Relaxed crystal structures

BiMg2InN4 (Pmn21), relaxed in r2SCAN:
{"group": "Pmn2_1", "cell": {"a": 6.962, "b": 6.024, "c": 5.583}, "sites": [["Mg", "4b", 0.2498, 0.1665, 0], ["In", "2a", 0, 0.3301, 0.4987], ["Bi", "2a", 0, 0.6691, 0.9961], ["N", "2a", 0, 0.3325, 0.1093], ["N", "2a", 0, 0.6745, 0.6149], ["N", "4b", 0.2458, 0.8399, 0.1245]]}
